Relaxed point defects in Cd2TeSe (P-4m2)

Each is one defect in a periodic cell, named by the atoms that it adds and removes. Nearby atoms may have rearranged, and its site needn't be the most stable one. Unless it was free, the lattice is the bulk crystal's, which may come from another functional.

Sn in place of one Se atom (Cd24Se11SnTe12, charge +3, atomic moments summing to 0.5 μB), relaxed in r2SCAN+rVV10:
48
Lattice="-4.4699 -8.9399 -6.2841 4.4699 -8.9399 6.2841 -8.9399 4.4699 6.2841" pbc="T T T"
Se -6.768 -6.693 -3.125
Cd -6.643 -4.392 -1.826
Cd -6.794 -8.948 -1.706
Cd -2.215 -13.896 -1.374
Cd -2.259 -3.827 -1.238
Cd -2.264 -9.539 -1.023
Te -4.487 -13.301 0.008
Te -4.581 -4.48 0.045
Te -8.992 -4.41 -0.038
Te 0.054 -13.392 0.078
Te -8.947 -8.907 0.057
Te -4.625 -8.864 0.067
Cd -0.279 -15.776 1.498
Cd -8.72 -6.678 1.647
Cd -8.328 -2.16 1.63
Cd -4.533 -11.109 1.741
Cd -0.156 -6.683 1.739
Cd -4.396 -2.195 1.678
Cd -0.076 -2.208 1.651
Cd -0.087 -11.15 1.754
Cd -4.422 -6.674 1.78
Sn -10.938 -3.488 2.198
Se -11.126 -6.117 2.875
Se -6.744 -11.182 3.167
Se -2.301 -11.071 3.163
Se -6.651 -6.731 3.225
Se -2.208 -2.223 3.162
Se -2.267 -6.696 3.253
Se -6.458 -2.228 3.345
Cd 2.056 -8.897 4.389
Cd -6.791 -13.432 4.512
Cd -6.711 -8.996 4.607
Cd -2.25 -4.434 4.619
Cd -6.669 0.087 4.646
Cd -2.276 -8.908 4.724
Cd -6.628 -4.535 4.655
Te 4.298 -9.042 6.068
Te 0.016 -8.912 6.288
Te -4.432 -4.474 6.334
Te -8.889 -0.02 6.328
Te -4.535 -8.957 6.361
Te -8.831 -4.444 6.366
Cd -0.026 -6.646 7.915
Cd -4.44 -2.229 7.945
Cd -4.412 -6.696 7.98
Se -6.722 -6.697 9.329
Se -6.744 -2.197 9.288
Se -2.207 -6.718 9.414

Sn in place of one Se atom (Cd48Se23SnTe24), relaxed in r2SCAN+rVV10:
96
Lattice="8.9399 0 -12.5682 4.4699 13.4098 -6.2841 8.9399 4.4699 12.5682" pbc="T T T"
Se 11.201 11.183 -15.71
Se 11.15 6.695 -15.637
Cd 11.177 8.963 -14.231
Cd 11.158 13.39 -14.21
Te 13.505 13.417 -12.679
Te 13.44 8.969 -12.593
Te 8.915 0.094 -12.53
Te 8.933 4.398 -12.493
Te 8.923 13.409 -12.532
Cd 17.855 15.654 -10.96
Cd 8.896 6.72 -10.938
Cd 13.432 6.71 -10.948
Cd 13.413 11.221 -10.92
Cd 8.88 11.188 -10.834
Cd 8.647 2.23 -10.646
Se 11.179 6.965 -9.549
Se 15.644 11.175 -9.453
Se 11.174 11.28 -9.462
Se 15.647 15.627 -9.453
Sn 11.139 2.217 -9.447
Se 6.709 6.704 -9.41
Se 6.678 11.211 -9.341
Cd 11.201 4.712 -8.257
Cd 15.642 8.953 -7.976
Cd 11.203 9.096 -7.962
Cd 15.644 13.398 -7.982
Cd 11.182 13.481 -7.967
Cd 6.695 4.497 -7.909
Cd 6.698 8.934 -7.945
Cd 6.722 13.457 -7.88
Te 9.036 4.469 -6.392
Te 13.324 4.487 -6.352
Te 8.958 8.93 -6.309
Te 13.424 8.96 -6.27
Te 13.422 13.398 -6.287
Te 17.868 13.41 -6.28
Te 8.976 13.521 -6.217
Cd 8.99 2.239 -4.691
Cd 8.934 6.669 -4.655
Cd 4.449 11.198 -4.676
Cd 8.99 11.196 -4.677
Cd 13.565 15.654 -4.655
Cd 4.465 2.252 -4.602
Cd 4.412 6.739 -4.579
Cd 13.43 6.692 -4.618
Cd 13.446 11.176 -4.573
Cd 17.889 11.188 -4.58
Cd 17.929 15.658 -4.608
Se 6.722 10.918 -3.294
Se 6.756 2.239 -3.221
Se 6.692 6.611 -3.194
Se 11.164 6.707 -3.183
Se 11.183 11.197 -3.154
Se 2.26 2.259 -3.099
Se 15.652 6.721 -3.142
Se 15.661 11.191 -3.107
Se 15.721 15.665 -3.122
Se 11.456 15.658 -3.019
Cd 6.74 13.124 -1.937
Cd 6.707 4.415 -1.691
Cd 11.178 4.466 -1.737
Cd 15.661 4.459 -1.711
Cd 6.742 8.792 -1.691
Cd 11.186 8.943 -1.734
Cd 15.675 8.94 -1.666
Cd 15.632 13.436 -1.668
Cd 2.247 4.46 -1.592
Cd 11.196 13.384 -1.628
Te 8.87 13.401 -0.077
Te 8.956 4.484 -0.03
Te 13.404 4.462 -0.044
Te 8.966 8.925 -0.019
Te 13.403 8.958 -0.029
Te 17.87 13.458 0.006
Te 4.504 4.381 0.074
Te 13.433 13.411 0.054
Cd 13.239 6.706 1.609
Cd 8.93 11.178 1.639
Cd 8.893 6.703 1.688
Cd 13.417 11.158 1.708
Cd 13.411 15.657 1.721
Cd 4.737 2.243 1.968
Se 11.152 11.156 3.118
Se 11.129 15.636 3.108
Se 6.681 6.707 3.153
Se 11.095 6.708 3.167
Se 15.348 6.707 3.236
Cd 11.172 4.479 4.624
Cd 11.162 8.95 4.61
Cd 11.128 13.396 4.563
Cd 6.719 4.509 4.679
Te 8.967 4.495 6.344
Te 8.93 8.96 6.296
Te 13.381 8.969 6.308
Te 13.361 13.4 6.253
Cd 8.976 6.744 8.005

Sn in place of one Se atom (Cd48Se23SnTe24, charge -1, atomic moments summing to 0.6 μB), relaxed in r2SCAN+rVV10:
96
Lattice="8.9399 0 -12.5682 4.4699 13.4098 -6.2841 8.9399 4.4699 12.5682" pbc="T T T"
Se 11.152 6.7 -15.676
Se 11.207 11.19 -15.714
Cd 11.184 8.959 -14.25
Cd 11.195 13.408 -14.211
Te 13.419 8.938 -12.569
Te 8.942 8.958 -12.568
Te 13.475 13.37 -12.594
Te 8.94 13.406 -12.543
Cd 17.848 15.64 -10.96
Cd 8.931 6.688 -10.922
Cd 13.396 6.678 -10.918
Cd 8.902 11.175 -10.859
Cd 13.404 11.172 -10.878
Cd 8.764 2.224 -10.724
Se 11.166 6.896 -9.481
Sn 11.157 2.233 -9.435
Se 6.715 6.69 -9.422
Se 6.687 11.19 -9.38
Se 11.165 11.228 -9.443
Se 15.652 11.162 -9.425
Se 15.644 15.638 -9.444
Cd 11.19 4.622 -8.148
Cd 6.711 8.924 -7.965
Cd 15.634 8.931 -7.965
Cd 11.189 13.447 -7.99
Cd 15.651 13.407 -7.985
Cd 6.723 4.464 -7.931
Cd 11.186 9.044 -7.942
Cd 6.713 13.433 -7.899
Te 4.466 4.474 -6.261
Te 9 4.501 -6.313
Te 13.353 4.515 -6.285
Te 8.943 8.947 -6.283
Te 13.417 8.953 -6.261
Te 13.424 13.416 -6.297
Te 17.883 13.416 -6.292
Te 8.987 13.476 -6.275
Cd 8.974 2.233 -4.68
Cd 4.482 11.203 -4.653
Cd 4.469 2.236 -4.583
Cd 4.429 6.72 -4.591
Cd 8.941 6.702 -4.608
Cd 13.438 6.712 -4.573
Cd 8.952 11.214 -4.642
Cd 13.399 11.196 -4.597
Cd 17.878 11.187 -4.599
Cd 13.533 15.655 -4.626
Cd 17.934 15.66 -4.614
Se 6.744 2.24 -3.194
Se 6.694 6.663 -3.175
Se 6.715 10.988 -3.218
Se 2.244 2.242 -3.118
Se 11.177 6.721 -3.143
Se 15.662 6.724 -3.118
Se 11.167 11.194 -3.14
Se 15.635 11.212 -3.149
Se 11.378 15.648 -3.081
Se 15.722 15.662 -3.129
Cd 6.72 13.246 -1.864
Cd 6.713 4.449 -1.712
Cd 15.643 4.435 -1.729
Cd 11.178 4.469 -1.714
Cd 6.717 8.84 -1.668
Cd 11.161 8.956 -1.692
Cd 15.65 8.979 -1.69
Cd 15.645 13.43 -1.669
Cd 2.242 4.46 -1.621
Cd 11.158 13.412 -1.646
Te 4.516 4.416 0.009
Te 8.951 4.474 -0.022
Te 13.407 4.469 -0.03
Te 17.832 4.523 -0.006
Te 8.945 8.931 0.015
Te 13.396 8.945 -0.017
Te 17.85 8.893 0.014
Te 8.891 13.363 -0.018
Te 13.416 13.401 0.02
Cd 8.881 6.689 1.685
Cd 13.279 6.702 1.651
Cd 8.967 11.168 1.704
Cd 13.424 11.158 1.692
Cd 13.413 15.642 1.698
Cd 4.631 2.239 1.865
Se 11.137 15.617 3.096
Se 6.669 6.69 3.158
Se 11.096 6.696 3.162
Se 15.432 6.7 3.193
Se 11.195 11.144 3.161
Cd 11.176 4.472 4.631
Cd 11.177 8.922 4.631
Cd 11.169 13.405 4.58
Cd 6.682 4.468 4.652
Te 8.942 4.478 6.316
Te 8.928 8.944 6.296
Te 13.395 13.403 6.267
Cd 8.954 6.716 7.993

Sn in place of one Se atom (Cd48Se23SnTe24, charge +1, atomic moments summing to 0.5 μB), relaxed in r2SCAN+rVV10:
96
Lattice="8.9399 0 -12.5682 4.4699 13.4098 -6.2841 8.9399 4.4699 12.5682" pbc="T T T"
Se 11.165 6.689 -15.651
Se 11.188 11.167 -15.708
Cd 11.172 8.944 -14.236
Cd 11.107 13.381 -14.249
Te 8.94 8.97 -12.554
Te 13.441 8.973 -12.602
Te 13.412 13.437 -12.645
Te 8.918 0.074 -12.527
Te 8.948 4.391 -12.489
Te 8.917 13.406 -12.529
Cd 13.452 6.724 -10.95
Cd 8.865 6.706 -10.939
Cd 13.408 11.198 -10.908
Cd 17.851 15.642 -10.906
Cd 8.889 11.18 -10.842
Cd 8.649 2.213 -10.675
Se 11.175 6.885 -9.549
Se 15.649 11.186 -9.474
Se 11.175 11.26 -9.453
Sn 11.148 2.244 -9.444
Se 6.683 11.212 -9.354
Se 15.644 15.625 -9.436
Cd 6.652 4.502 -7.951
Cd 11.209 4.853 -7.953
Cd 15.657 8.968 -7.985
Cd 11.195 9.058 -7.978
Cd 15.645 13.386 -7.974
Cd 6.697 8.949 -7.947
Cd 6.713 13.453 -7.901
Cd 11.172 13.46 -7.943
Te 8.958 4.436 -6.36
Te 13.428 4.458 -6.332
Te 8.96 8.931 -6.311
Te 13.423 8.95 -6.3
Te 13.423 13.386 -6.286
Te 17.871 13.401 -6.28
Te 8.956 13.509 -6.211
Cd 4.423 11.182 -4.67
Cd 9.018 11.189 -4.671
Cd 13.584 15.65 -4.667
Cd 4.46 2.249 -4.6
Cd 8.968 2.23 -4.615
Cd 4.437 6.72 -4.575
Cd 8.953 6.682 -4.646
Cd 13.443 6.709 -4.628
Cd 13.464 11.158 -4.585
Cd 17.895 11.184 -4.576
Cd 17.915 15.645 -4.612
Se 6.721 11.012 -3.282
Se 6.728 2.234 -3.181
Se 6.715 6.637 -3.184
Se 11.187 6.693 -3.197
Se 11.205 11.175 -3.161
Se 2.251 2.256 -3.105
Se 15.652 6.712 -3.146
Se 15.669 11.169 -3.102
Se 11.45 15.658 -3.067
Se 15.72 15.654 -3.116
Cd 6.714 4.432 -1.684
Cd 11.186 4.472 -1.724
Cd 15.65 4.469 -1.7
Cd 6.739 8.837 -1.71
Cd 11.2 8.925 -1.734
Cd 15.677 8.923 -1.658
Cd 6.714 13.02 -1.664
Cd 11.255 13.381 -1.684
Cd 15.648 13.418 -1.671
Cd 2.244 4.463 -1.615
Te 8.952 13.431 -0.079
Te 8.96 4.488 -0.028
Te 13.405 4.461 -0.028
Te 8.965 8.937 -0.041
Te 13.406 8.956 -0.022
Te 13.443 13.417 0.045
Te 4.497 4.408 0.063
Cd 13.226 6.707 1.617
Cd 8.931 11.178 1.625
Cd 8.901 6.718 1.671
Cd 13.398 11.165 1.696
Cd 13.408 15.657 1.718
Cd 4.737 2.262 1.912
Se 6.691 6.725 3.141
Se 11.141 11.175 3.109
Se 11.139 15.643 3.124
Se 11.087 6.713 3.17
Se 15.359 6.707 3.217
Se 15.63 11.187 3.155
Cd 6.782 4.512 4.615
Cd 11.17 4.476 4.617
Cd 11.154 8.963 4.598
Cd 11.141 13.402 4.575
Te 8.968 4.493 6.343
Te 8.929 8.962 6.292
Te 13.374 8.961 6.305
Te 13.375 13.39 6.265
Cd 8.97 6.746 7.993

Sb in place of one Te atom (Cd24SbSe12Te11, charge +1), relaxed in r2SCAN+rVV10:
48
Lattice="-4.4699 -8.9399 -6.2841 4.4699 -8.9399 6.2841 -8.9399 4.4699 6.2841" pbc="T T T"
Cd -4.406 -6.89 -4.446
Se -6.682 -6.773 -3.138
Se -2.114 -11.118 -2.95
Cd -6.636 -4.483 -1.71
Cd -2.224 -4.319 -1.727
Cd -2.214 -13.438 -1.645
Cd -6.841 -8.9 -1.532
Cd -2.254 -8.841 -1.547
Te -4.452 -13.38 -0.023
Te -4.528 -8.944 0.043
Te -8.886 -4.469 -0.045
Te -4.421 -4.457 0.004
Cd -0.087 -11.314 1.526
Cd -8.92 -2.247 1.64
Cd -4.512 -11.195 1.714
Cd -4.547 -6.688 1.68
Cd -8.945 -6.644 1.682
Cd -4.542 -2.196 1.661
Cd 0.014 -6.95 1.957
Cd -0.024 -1.887 2.338
Se -2.231 -11.21 3.085
Se -2.284 -6.671 3.131
Se -6.725 -11.228 3.167
Se -6.743 -6.693 3.181
Se -11.1 -2.202 3.205
Se -6.748 -2.157 3.177
Se -2.405 -2.2 3.294
Cd 2.267 -9.083 4.535
Cd -2.241 -8.97 4.542
Cd -6.72 0.151 4.527
Cd -6.66 -13.516 4.56
Cd -6.698 -8.968 4.576
Cd -6.69 -4.419 4.571
Cd -2.252 -4.486 4.661
Sb -8.909 3.874 6.106
Te -4.459 -8.97 6.228
Te 0.013 -8.975 6.184
Te -8.928 0.883 6.197
Te -8.914 -9.224 6.29
Te -4.501 -4.48 6.284
Te -8.907 -4.44 6.3
Te -4.618 0.019 6.373
Cd 0.126 -6.74 7.828
Cd -4.439 -6.745 7.906
Cd -4.446 -2.266 7.96
Se -6.775 -6.726 9.198
Se -2.123 -6.691 9.222
Se -6.658 -2.262 9.472

Sb in place of one Te atom (Cd24SbSe12Te11, charge +3), relaxed in r2SCAN+rVV10:
48
Lattice="-4.4699 -8.9399 -6.2841 4.4699 -8.9399 6.2841 -8.9399 4.4699 6.2841" pbc="T T T"
Se -6.991 -6.729 -2.974
Se -2.11 -11.508 -2.946
Cd -2.208 -9.201 -1.72
Cd -6.728 -9.085 -1.634
Cd -2.313 -13.691 -1.479
Cd -2.476 -3.827 -1.254
Te -4.431 -8.808 -0.119
Te 0.018 -13.497 0.029
Te -0.03 -8.865 -0.034
Te -0.094 -4.364 -0.02
Te -9.115 -4.767 0.142
Te -4.779 -4.481 0.071
Sb -11.951 -4.345 0.513
Cd -0.162 -11.151 1.549
Cd -4.394 -11.022 1.528
Cd -0.106 -6.629 1.641
Cd -8.726 -2.353 1.594
Cd -4.444 -6.747 1.745
Cd -4.463 -2.228 1.75
Cd 0.292 -2.208 1.74
Cd -8.844 -7.023 1.919
Cd -0.326 -15.184 2.122
Se -11.367 -2.846 2.596
Se -6.692 -10.869 2.895
Se -2.103 -2.183 2.988
Se -2.293 -11.069 3.145
Se -6.627 -6.715 3.245
Se -2.239 -6.669 3.177
Se -6.683 -2.218 3.212
Cd -6.626 -13.103 4.066
Cd 1.776 -8.932 4.187
Cd -2.396 -13.301 4.479
Cd -2.214 -4.363 4.504
Cd -6.785 0.018 4.628
Cd -6.634 -8.927 4.697
Cd -2.204 -8.862 4.675
Cd -6.696 -4.467 4.656
Te -4.416 -4.518 6.234
Te -4.526 -0.027 6.229
Te 0.078 -8.928 6.343
Te -0.1 -4.429 6.334
Te -4.427 -9.007 6.361
Cd -4.524 -2.278 7.834
Cd -4.445 -6.705 7.934
Cd -0.169 -6.651 7.961
Se -6.791 -6.726 9.268
Se -6.735 -2.219 9.312
Se -2.332 -6.628 9.524

Sb in place of one Te atom (Cd24SbSe12Te11, charge +2, atomic moments summing to 0.5 μB), relaxed in r2SCAN+rVV10:
48
Lattice="-4.4699 -8.9399 -6.2841 4.4699 -8.9399 6.2841 -8.9399 4.4699 6.2841" pbc="T T T"
Cd -4.423 -6.569 -4.26
Se -6.725 -6.753 -3.078
Se -2.101 -11.146 -2.911
Cd -6.757 -4.469 -1.652
Cd -2.287 -4.324 -1.708
Cd -2.207 -13.462 -1.605
Cd -6.842 -8.919 -1.513
Cd -2.274 -8.869 -1.522
Te -4.448 -13.377 -0.003
Te -9.07 -4.486 -0.026
Te -4.492 -4.464 0.018
Te -4.544 -8.945 0.062
Cd -0.1 -11.284 1.506
Cd -8.953 -2.237 1.633
Cd -4.475 -11.186 1.726
Cd -8.966 -6.68 1.696
Cd -4.519 -6.698 1.7
Cd -4.528 -2.213 1.682
Cd 0.009 -6.967 1.96
Cd -0.015 -2.001 2.418
Se -6.745 -11.198 3.114
Se -2.211 -11.222 3.111
Se -6.763 -2.187 3.139
Se -6.747 -6.697 3.153
Se -2.266 -6.69 3.158
Se -11.078 -2.2 3.263
Se -2.411 -2.22 3.325
Cd -6.694 -13.507 4.375
Cd 2.338 -9.075 4.368
Cd -6.738 0.105 4.47
Cd -6.634 -8.954 4.551
Cd -2.11 -8.986 4.561
Cd -6.694 -4.438 4.552
Cd -2.246 -4.509 4.684
Te -4.379 -9.008 6.18
Te 0.193 -9.001 6.192
Te -8.946 0.844 6.189
Sb -8.905 3.735 6.162
Te -8.86 -9.177 6.261
Te -4.515 -4.491 6.267
Te -8.904 -4.424 6.289
Te -4.658 0.031 6.33
Cd -4.452 -6.782 7.833
Cd 0.145 -6.738 7.816
Cd -4.458 -2.253 7.894
Se -6.757 -6.772 9.167
Se -2.148 -6.736 9.17
Se -6.642 -2.237 9.442

Sb in place of one Te atom (Cd48SbSe24Te23, charge -1), relaxed in r2SCAN+rVV10:
96
Lattice="8.9399 0 -12.5682 4.4699 13.4098 -6.2841 8.9399 4.4699 12.5682" pbc="T T T"
Se 11.173 11.15 -15.702
Cd 11.167 8.933 -14.252
Cd 11.176 13.412 -14.295
Cd 15.647 13.412 -14.294
Te 8.942 8.937 -12.563
Te 13.412 8.934 -12.568
Te 8.959 13.407 -12.574
Te 13.411 13.412 -12.59
Te 8.941 4.484 -12.549
Cd 8.941 2.147 -10.951
Cd 8.936 6.702 -10.887
Cd 13.408 6.701 -10.883
Cd 8.944 11.175 -10.89
Cd 13.414 11.183 -10.898
Cd 17.887 15.639 -10.886
Se 6.707 2.256 -9.427
Se 11.174 2.261 -9.421
Se 6.706 6.714 -9.422
Se 11.173 6.714 -9.423
Se 6.732 11.178 -9.432
Se 11.185 11.182 -9.432
Se 15.648 11.178 -9.43
Cd 6.702 4.473 -7.977
Cd 11.183 4.474 -7.967
Cd 11.172 8.949 -7.968
Cd 15.651 8.943 -7.966
Cd 6.686 8.958 -7.969
Cd 11.184 13.413 -7.962
Cd 15.664 13.413 -7.964
Cd 6.629 13.412 -7.91
Te 4.478 4.464 -6.285
Te 8.94 4.479 -6.284
Te 13.414 4.476 -6.277
Te 4.478 8.91 -6.264
Te 13.41 8.946 -6.29
Te 8.937 8.953 -6.285
Sb 4.484 13.394 -6.281
Te 8.962 13.415 -6.302
Te 13.429 13.412 -6.282
Te 17.896 13.413 -6.281
Cd 4.463 11.24 -4.66
Cd 4.475 2.23 -4.606
Cd 8.942 2.231 -4.615
Cd 4.467 6.69 -4.594
Cd 8.936 6.716 -4.604
Cd 13.415 6.711 -4.595
Cd 8.924 11.203 -4.602
Cd 13.414 11.177 -4.595
Cd 17.884 11.177 -4.598
Cd 13.415 15.645 -4.593
Cd 17.897 15.665 -4.601
Se 2.261 2.234 -3.15
Se 6.714 2.234 -3.147
Se 11.172 2.234 -3.15
Se 2.235 6.696 -3.133
Se 6.706 6.698 -3.134
Se 11.169 6.707 -3.144
Se 15.63 6.706 -3.144
Se 6.703 11.151 -3.137
Se 11.174 11.176 -3.146
Se 15.647 11.175 -3.138
Se 15.65 15.644 -3.141
Cd 2.212 4.451 -1.681
Cd 6.701 4.463 -1.677
Cd 11.181 4.469 -1.681
Cd 6.715 8.94 -1.683
Cd 11.182 8.943 -1.683
Cd 15.669 8.927 -1.68
Cd 11.176 13.411 -1.683
Cd 15.651 13.41 -1.679
Cd 15.745 4.468 -1.621
Te 4.462 4.466 0.002
Te 8.936 4.468 0.002
Te 13.404 4.465 -0.018
Te 8.949 8.936 0.01
Te 13.416 8.936 0.001
Te 8.93 13.407 -0.01
Te 13.411 13.416 0
Cd 4.458 2.219 1.687
Cd 8.948 6.702 1.69
Cd 13.427 6.678 1.677
Cd 8.951 11.182 1.684
Cd 13.414 11.175 1.683
Cd 13.416 15.644 1.72
Se 6.706 2.239 3.143
Se 6.707 6.703 3.146
Se 11.183 6.702 3.142
Se 11.179 11.177 3.147
Se 11.16 15.642 3.139
Cd 6.716 4.468 4.612
Cd 11.184 4.468 4.607
Cd 11.182 8.938 4.601
Cd 11.208 13.424 4.607
Te 8.95 4.47 6.298
Te 8.943 8.935 6.286
Cd 8.944 6.705 8.003

Sb in place of one Te atom (Cd48SbSe24Te23, atomic moments summing to 0.5 μB), relaxed in r2SCAN+rVV10:
96
Lattice="8.9399 0 -12.5682 4.4699 13.4098 -6.2841 8.9399 4.4699 12.5682" pbc="T T T"
Cd 11.178 8.93 -14.251
Cd 11.164 13.414 -14.242
Cd 15.663 13.414 -14.243
Te 8.945 4.358 -12.565
Te 13.413 8.938 -12.571
Te 13.412 13.408 -12.578
Cd 8.933 6.644 -10.902
Cd 13.413 6.701 -10.884
Cd 8.955 11.156 -10.901
Cd 13.418 11.175 -10.888
Cd 17.872 15.644 -10.892
Cd 8.919 2.119 -10.811
Se 11.191 2.237 -9.418
Se 11.167 6.701 -9.439
Se 11.183 11.176 -9.435
Se 15.651 11.175 -9.428
Cd 6.702 4.486 -7.962
Cd 11.177 4.478 -7.964
Cd 11.17 8.939 -7.978
Cd 15.645 8.939 -7.971
Cd 6.708 8.953 -7.979
Cd 6.689 13.381 -7.963
Cd 11.193 13.411 -7.972
Cd 15.653 13.411 -7.97
Te 8.939 4.476 -6.284
Te 13.41 4.47 -6.288
Te 8.939 8.944 -6.288
Te 13.404 8.943 -6.299
Te 4.469 9.049 -6.271
Te 8.96 13.417 -6.302
Te 13.426 13.407 -6.281
Te 17.888 13.407 -6.285
Cd 4.477 2.247 -4.609
Cd 8.941 2.235 -4.609
Cd 8.936 6.716 -4.605
Cd 13.391 6.711 -4.615
Cd 4.464 6.756 -4.609
Cd 8.951 11.194 -4.617
Cd 13.414 11.17 -4.602
Cd 17.874 11.172 -4.608
Cd 13.411 15.646 -4.604
Cd 17.868 15.656 -4.615
Cd 4.491 11.274 -4.519
Se 2.243 2.224 -3.153
Se 15.62 6.712 -3.172
Se 6.709 2.238 -3.149
Se 11.17 2.233 -3.148
Se 6.698 6.711 -3.149
Se 11.165 6.707 -3.145
Se 6.743 11.172 -3.115
Se 11.178 11.174 -3.145
Se 15.648 11.164 -3.137
Se 20.11 11.174 -3.146
Se 15.643 15.642 -3.141
Se 20.098 15.648 -3.135
Cd 2.239 4.455 -1.697
Cd 6.7 4.473 -1.689
Cd 11.165 4.469 -1.691
Cd 15.671 4.489 -1.675
Cd 6.717 8.931 -1.672
Cd 11.178 8.941 -1.688
Cd 15.642 8.919 -1.692
Cd 11.18 13.409 -1.688
Cd 15.641 13.405 -1.688
Te 4.466 4.471 -0.001
Te 8.932 4.471 -0.004
Te 13.394 4.464 -0.017
Te 8.952 8.94 0.007
Te 13.41 8.937 -0.001
Te 8.952 13.405 0.003
Te 13.411 13.411 -0.004
Te 17.883 13.365 -0.008
Cd 4.481 2.225 1.675
Cd 8.943 6.702 1.684
Cd 13.403 6.685 1.664
Cd 8.95 11.177 1.689
Cd 13.408 11.175 1.675
Cd 13.407 15.643 1.692
Se 6.71 2.237 3.143
Se 6.707 6.703 3.142
Se 11.178 6.703 3.14
Se 15.643 11.18 3.137
Se 15.666 15.628 3.107
Se 11.16 15.651 3.131
Se 15.609 6.715 3.168
Se 11.184 11.18 3.151
Cd 6.712 4.469 4.602
Cd 11.17 4.468 4.6
Cd 11.172 8.938 4.596
Cd 11.179 13.427 4.593
Te 8.941 4.467 6.287
Te 13.403 4.469 6.288
Te 8.938 8.936 6.28
Te 13.405 8.982 6.287
Cd 8.934 6.702 7.974
Sb 8.942 4.473 12.5

Ge in place of one Te atom (Cd24GeSe12Te11, charge -2), relaxed in r2SCAN+rVV10:
48
Lattice="-4.4699 -8.9399 -6.2841 4.4699 -8.9399 6.2841 -8.9399 4.4699 6.2841" pbc="T T T"
Ge -4.464 -8.932 -6.256
Se -6.696 -6.674 -3.153
Se -2.255 -6.679 -3.162
Cd -2.215 -8.939 -1.761
Cd -2.203 -13.405 -1.707
Cd -6.704 -8.928 -1.733
Cd -6.707 -4.475 -1.665
Cd -2.176 -4.468 -1.701
Te -0.004 -13.402 0.014
Te -8.925 -8.94 -0.002
Te -4.45 -8.935 -0.035
Te -0.012 -8.941 -0.01
Te -8.952 -4.457 -0.033
Te -4.436 -4.45 -0.009
Te 0.013 -4.47 0.033
Cd -0.015 -15.853 1.508
Cd -0.018 -2.009 1.511
Cd -4.483 -11.174 1.663
Cd 0.019 -11.182 1.685
Cd -8.954 -6.672 1.673
Cd -4.46 -6.697 1.66
Cd 0.016 -6.701 1.682
Cd -8.959 -2.261 1.692
Cd -4.449 -2.2 1.684
Se -6.68 -11.191 3.143
Se -2.241 -11.172 3.131
Se -11.189 -6.724 3.115
Se -6.693 -6.702 3.131
Se -2.238 -6.711 3.149
Se -2.226 -2.261 3.145
Se -6.698 -2.237 3.14
Se 2.214 -11.152 3.164
Se 2.22 -6.721 3.152
Cd -6.738 -8.959 4.592
Cd -2.234 -8.952 4.626
Cd -6.698 -4.468 4.609
Cd -2.24 -4.463 4.62
Cd -6.721 0.015 4.605
Cd -6.957 -13.422 4.762
Cd 2.503 -8.929 4.76
Te 0.028 -8.948 6.237
Te -4.49 -8.945 6.284
Te -4.476 -4.484 6.32
Te 0.016 -4.491 6.282
Cd 0.004 -6.754 7.971
Cd -4.48 -6.735 8.025
Cd -4.472 -2.22 8.011
Se -2.214 -6.7 9.428

Ge in place of one Te atom (Cd24GeSe12Te11, charge +2), relaxed in r2SCAN+rVV10:
48
Lattice="-4.4699 -8.9399 -6.2841 4.4699 -8.9399 6.2841 -8.9399 4.4699 6.2841" pbc="T T T"
Se -6.958 -6.762 -3.03
Cd -2.227 -9.193 -1.779
Cd -6.721 -9.095 -1.658
Cd -6.981 -4.445 -1.74
Cd -2.28 -13.697 -1.481
Cd -2.447 -3.823 -1.262
Te -0.05 -8.894 -0.05
Te -4.424 -8.847 -0.112
Te -4.756 -4.472 0.036
Te -0.075 -4.385 -0.023
Te -9.118 -4.762 0.16
Ge -11.902 -4.51 0.581
Cd -0.171 -11.165 1.574
Cd -4.388 -11.066 1.557
Cd -0.097 -6.656 1.624
Cd -8.731 -2.384 1.591
Cd -4.417 -6.73 1.708
Cd 0.37 -2.172 1.683
Cd -4.444 -2.24 1.751
Cd -8.786 -6.986 1.89
Cd -0.283 -15.275 2.062
Se -11.37 -2.955 2.472
Se -6.708 -10.859 2.871
Se -2.06 -2.199 2.961
Se -2.293 -11.131 3.184
Se -6.58 -6.684 3.246
Se -2.224 -6.691 3.178
Se -6.675 -2.163 3.21
Se -10.995 -7.067 3.333
Cd 1.781 -8.926 4.227
Cd -7.081 -12.855 4.41
Cd -2.203 -4.363 4.493
Cd -6.702 -4.42 4.644
Cd -6.794 0.138 4.56
Cd -6.624 -8.912 4.666
Cd -2.219 -8.897 4.681
Te -4.415 -4.514 6.219
Te -4.536 0.001 6.192
Te -8.897 -9.025 6.321
Te -0.081 -4.45 6.32
Te -4.438 -8.998 6.38
Te 0.056 -8.905 6.369
Cd -4.525 -2.248 7.792
Cd -4.387 -6.691 7.96
Cd -0.225 -6.621 8.022
Se -6.777 -6.703 9.269
Se -6.725 -2.232 9.307
Se -2.347 -6.454 9.596
